Relaxed structures: P63/mmc MnAs(10-10) on Fm-3m CaSe(100)

5 cells of MnAs(10-10) on 6 of CaSe(100), with [2-423] along [01-3]; the film is strained by +0.2% and −1.2% in the plane and +0.5% along its normal. The learned potential PET-MAD placed the film on the substrate, for up to three pairs of terminations. DFT then relaxed up to 6 Å on each side of the interface, with the rest of the substrate held and the rest of the film rigid, and the same atoms of each slab alone.

The interface (40 As, 42 Ca, 40 Mn and 42 Se atoms), relaxed in r2SCAN+rVV10:
164
Lattice="4.1864 8.3727 0 -8.3727 8.3727 0 0 0 46.08" pbc="T T F"
Se -2.093 2.092 6.801
Se -6.279 6.279 6.801
Se -2.093 6.279 6.801
Se 2.094 6.279 6.801
Se -6.279 10.465 6.801
Se -2.093 10.465 6.801
Ca 0.001 -0.001 6.913
Ca -4.186 4.185 6.913
Ca 0.001 4.185 6.913
Ca -4.186 8.372 6.913
Ca 0.001 8.372 6.913
Ca -4.186 12.558 6.913
Ca -2.093 2.093 9.767
Se -0.002 4.186 9.808
Ca -6.279 6.279 9.767
Ca -2.093 6.279 9.767
Ca 2.094 6.279 9.767
Se -4.188 8.372 9.808
Se -0.002 8.372 9.808
Se 4.185 8.372 9.808
Ca -6.279 10.466 9.767
Ca -2.093 10.466 9.767
Se -4.188 12.559 9.808
Se -0.002 12.559 9.808
Ca 0 0 12.746
Se -2.093 2.093 12.746
Ca -4.186 4.186 12.746
Ca 0 4.186 12.746
Se -6.28 6.28 12.746
Se -2.093 6.279 12.746
Se 2.093 6.28 12.746
Ca -4.186 8.373 12.746
Ca 0 8.373 12.746
Se -6.279 10.466 12.746
Se -2.093 10.466 12.746
Ca -4.186 12.559 12.746
Se 0 0 15.706
Ca -2.093 2.093 15.706
Se -4.186 4.186 15.706
Se 0 4.186 15.706
Ca -6.279 6.279 15.706
Ca -2.093 6.279 15.706
Ca 2.093 6.28 15.706
Se -4.186 8.373 15.706
Se 0 8.373 15.706
Ca -6.279 10.466 15.706
Ca -2.093 10.466 15.706
Se -4.186 12.559 15.706
Ca 0 0 18.666
Se -2.093 2.093 18.666
Ca -4.186 4.186 18.666
Ca 0 4.186 18.666
Se -6.28 6.28 18.666
Se -2.093 6.279 18.666
Se 2.093 6.28 18.666
Ca -4.186 8.373 18.666
Ca 0 8.373 18.666
Se -6.279 10.466 18.666
Se -2.093 10.466 18.666
Ca -4.186 12.559 18.666
Se 0 -0.001 21.593
Se -4.186 4.186 21.645
Se -0.018 4.188 21.622
Ca -2.104 6.287 21.606
Ca 2.095 6.265 21.6
Se -4.199 8.382 21.62
Se 0.012 8.363 21.62
Ca -6.281 10.48 21.601
Ca -2.082 10.458 21.605
Se -4.168 12.557 21.622
Ca -6.266 6.276 21.659
Ca 2.08 10.468 21.658
Ca 0 -0.001 24.478
Ca -0.048 4.222 24.55
Se 2.155 6.223 24.525
Se -2.104 6.347 24.533
Se -2.083 10.398 24.532
Se -6.341 10.522 24.527
Ca -4.139 12.522 24.549
Ca -4.186 4.186 24.625
Ca 0.045 8.341 24.559
Ca -4.232 8.401 24.56
Se -6.256 6.288 24.674
Se 2.07 10.455 24.673
As -2.494 4.976 27.395
As 0.787 6.692 27.372
As -4.979 10.03 27.374
As -1.698 11.744 27.393
As -4.19 16.732 27.453
Mn -0.221 4.659 28.485
Mn -4.764 5.408 28.469
Mn 3.103 6.301 28.49
Mn -1.497 7.046 28.509
Mn -6.101 7.974 28.451
Mn 1.91 8.746 28.452
Mn -2.696 9.675 28.51
Mn -7.297 10.419 28.489
Mn 0.571 11.312 28.47
Mn -3.97 12.063 28.486
As -1.264 2.516 29.438
As -2.929 14.205 29.439
As -3.793 7.57 29.459
As -0.4 9.15 29.459
As -6.283 12.546 29.47
As -0.004 12.547 30.646
As -0.829 5.834 30.667
As 2.496 7.536 30.662
As -6.689 9.184 30.661
As -3.364 10.886 30.668
Mn -0.623 1.254 31.67
Mn -1.892 3.744 31.684
Mn 1.475 5.429 31.684
Mn -3.145 6.276 31.661
Mn 0.2 7.939 31.696
Mn -4.394 8.781 31.696
Mn -1.048 10.444 31.661
Mn -5.669 11.292 31.685
Mn -2.301 12.977 31.685
Mn -3.57 15.467 31.67
As 0.415 3.337 32.771
As -5.446 6.686 32.771
As -2.097 8.36 32.771
As 1.252 10.035 32.771
As -4.609 13.384 32.771
As -2.515 5.011 33.856
As 0.834 6.686 33.856
As -5.027 10.035 33.856
As -1.678 11.709 33.856
As -4.19 16.733 33.856
Mn -0.213 4.592 34.94
Mn -4.818 5.43 34.94
Mn -1.469 7.104 34.94
Mn -6.074 7.941 34.94
Mn 1.88 8.779 34.94
Mn -2.725 9.616 34.94
Mn -7.33 10.453 34.94
Mn 0.624 11.291 34.94
Mn -3.981 12.128 34.94
Mn -5.236 14.64 34.94
As -1.259 2.499 36.025
As -3.771 7.523 36.025
As -0.422 9.197 36.025
As -6.283 12.546 36.025
As -2.934 14.221 36.025
As -0.841 5.848 37.109
As 2.508 7.523 37.109
As -6.702 9.197 37.109
As -3.353 10.872 37.109
As -0.003 12.547 37.109
Mn -0.631 1.243 38.193
Mn -1.887 3.755 38.193
Mn 1.462 5.43 38.193
Mn -3.143 6.267 38.193
Mn 0.206 7.942 38.193
Mn -4.399 8.779 38.193
Mn -1.05 10.453 38.193
Mn -5.655 11.291 38.193
Mn -2.306 12.965 38.193
Mn -3.562 15.477 38.193
As 0.415 3.337 39.278
As -5.446 6.686 39.278
As -2.097 8.36 39.278
As 1.252 10.035 39.278
As -4.609 13.384 39.278

The strained slab of P63/mmc MnAs(10-10) alone (40 As and 40 Mn atoms), relaxed in r2SCAN+rVV10:
80
Lattice="4.1864 8.3727 0 -8.3727 8.3727 0 0 0 25.6" pbc="T T F"
As -2.514 5.01 6.862
As 0.835 6.685 6.862
As -5.026 10.034 6.862
As -1.677 11.709 6.862
As -4.189 16.732 6.862
Mn -0.234 4.64 7.961
Mn -4.795 5.381 7.96
Mn 3.115 6.315 7.961
Mn -1.445 7.055 7.96
Mn -6.095 7.989 7.961
Mn 1.904 8.73 7.96
Mn -2.746 9.664 7.961
Mn -7.306 10.405 7.96
Mn 0.603 11.338 7.961
Mn -3.957 12.079 7.96
As -1.259 2.498 8.934
As -3.771 7.522 8.934
As -0.422 9.197 8.934
As -6.282 12.546 8.934
As -2.933 14.22 8.934
As -0.841 5.848 10.143
As 2.509 7.522 10.143
As -6.702 9.197 10.143
As -3.352 10.872 10.143
As -0.003 12.546 10.143
Mn -0.633 1.249 11.164
Mn -1.885 3.748 11.163
Mn 1.464 5.422 11.163
Mn -3.145 6.273 11.164
Mn 0.204 7.948 11.164
Mn -4.397 8.771 11.163
Mn -1.048 10.446 11.163
Mn -5.657 11.297 11.164
Mn -2.308 12.971 11.164
Mn -3.559 15.47 11.163
As 0.415 3.336 12.258
As -5.446 6.685 12.258
As -2.096 8.36 12.258
As 1.253 10.034 12.258
As -4.608 13.383 12.258
As -2.515 5.01 13.342
As 0.834 6.685 13.342
As -5.027 10.034 13.342
As -1.678 11.709 13.342
As -4.19 16.732 13.342
Mn -0.213 4.592 14.427
Mn -4.818 5.429 14.427
Mn -1.469 7.104 14.427
Mn -6.074 7.941 14.427
Mn 1.881 8.778 14.427
Mn -2.724 9.615 14.427
Mn -7.329 10.453 14.427
Mn 0.625 11.29 14.427
Mn -3.98 12.127 14.427
Mn -5.236 14.639 14.427
As -1.259 2.499 15.511
As -3.771 7.522 15.511
As -0.422 9.197 15.511
As -6.283 12.546 15.511
As -2.934 14.22 15.511
As -0.841 5.848 16.595
As 2.508 7.522 16.595
As -6.702 9.197 16.595
As -3.352 10.871 16.595
As -0.003 12.546 16.595
Mn -0.631 1.243 17.68
Mn -1.887 3.755 17.68
Mn 1.462 5.429 17.68
Mn -3.143 6.266 17.68
Mn 0.206 7.941 17.68
Mn -4.399 8.778 17.68
Mn -1.05 10.453 17.68
Mn -5.655 11.29 17.68
Mn -2.306 12.965 17.68
Mn -3.562 15.476 17.68
As 0.415 3.336 18.764
As -5.446 6.685 18.764
As -2.096 8.36 18.764
As 1.253 10.034 18.764
As -4.608 13.383 18.764
